Relaxed point defects in LaPtSi2 (Cmcm)

Each is one defect in a periodic cell, named by the atoms that it adds and removes. Nearby atoms may have rearranged, and its site needn't be the most stable one. Unless it was free, the lattice is the bulk crystal's, which may come from another functional.

One Pt vacancy (La12Pt11Si24), relaxed in r2SCAN:
47
Lattice="-2.183 8.4467 4.2709 -8.7322 0 4.2709 2.183 -8.4467 8.5419" pbc="T T T"
La -0.016 -1.781 3.205
Si -2.213 0.615 3.203
Pt -2.187 3.067 3.19
Si -0.001 -4.217 5.336
Pt -2.18 -3.06 5.34
Si -2.173 -0.619 5.339
La -8.756 1.781 5.34
La -4.34 1.772 5.337
Si -6.455 4.243 5.343
Si -2.162 4.234 5.343
Pt -4.314 5.411 5.332
Si -4.407 7.844 5.332
Si -6.55 -0.601 5.392
Pt -0.005 -5.386 7.489
Si -2.192 -4.241 7.481
La -4.351 -1.784 7.474
La 0.04 -1.807 7.496
Si -6.545 0.648 7.472
Si -2.162 0.606 7.47
Pt -2.179 3.049 7.475
Pt -6.55 3.08 7.458
Si -8.739 4.18 7.479
Si -4.349 4.215 7.471
La -6.592 6.651 7.454
La -2.247 -6.695 9.622
Si -4.392 -4.215 9.604
Si -0.115 -4.226 9.611
Pt -6.563 -3.064 9.605
Pt -2.234 -3.043 9.619
Si -6.546 -0.607 9.555
Si -2.143 -0.609 9.624
La -8.738 1.773 9.612
La -4.347 1.788 9.61
Si -6.54 4.243 9.602
Pt -8.724 5.389 9.614
Si -6.55 0.617 11.609
Si -6.561 -4.275 11.738
Si -2.186 -4.238 11.748
La 0.036 -1.795 11.726
Pt -6.547 3.067 11.734
Si -8.733 4.196 11.746
Pt -4.377 -5.359 11.767
La -4.409 -1.799 11.763
Si -2.203 0.619 11.75
Si -4.374 -7.819 11.882
Si -6.558 -3.027 13.883
La -8.703 1.757 13.872
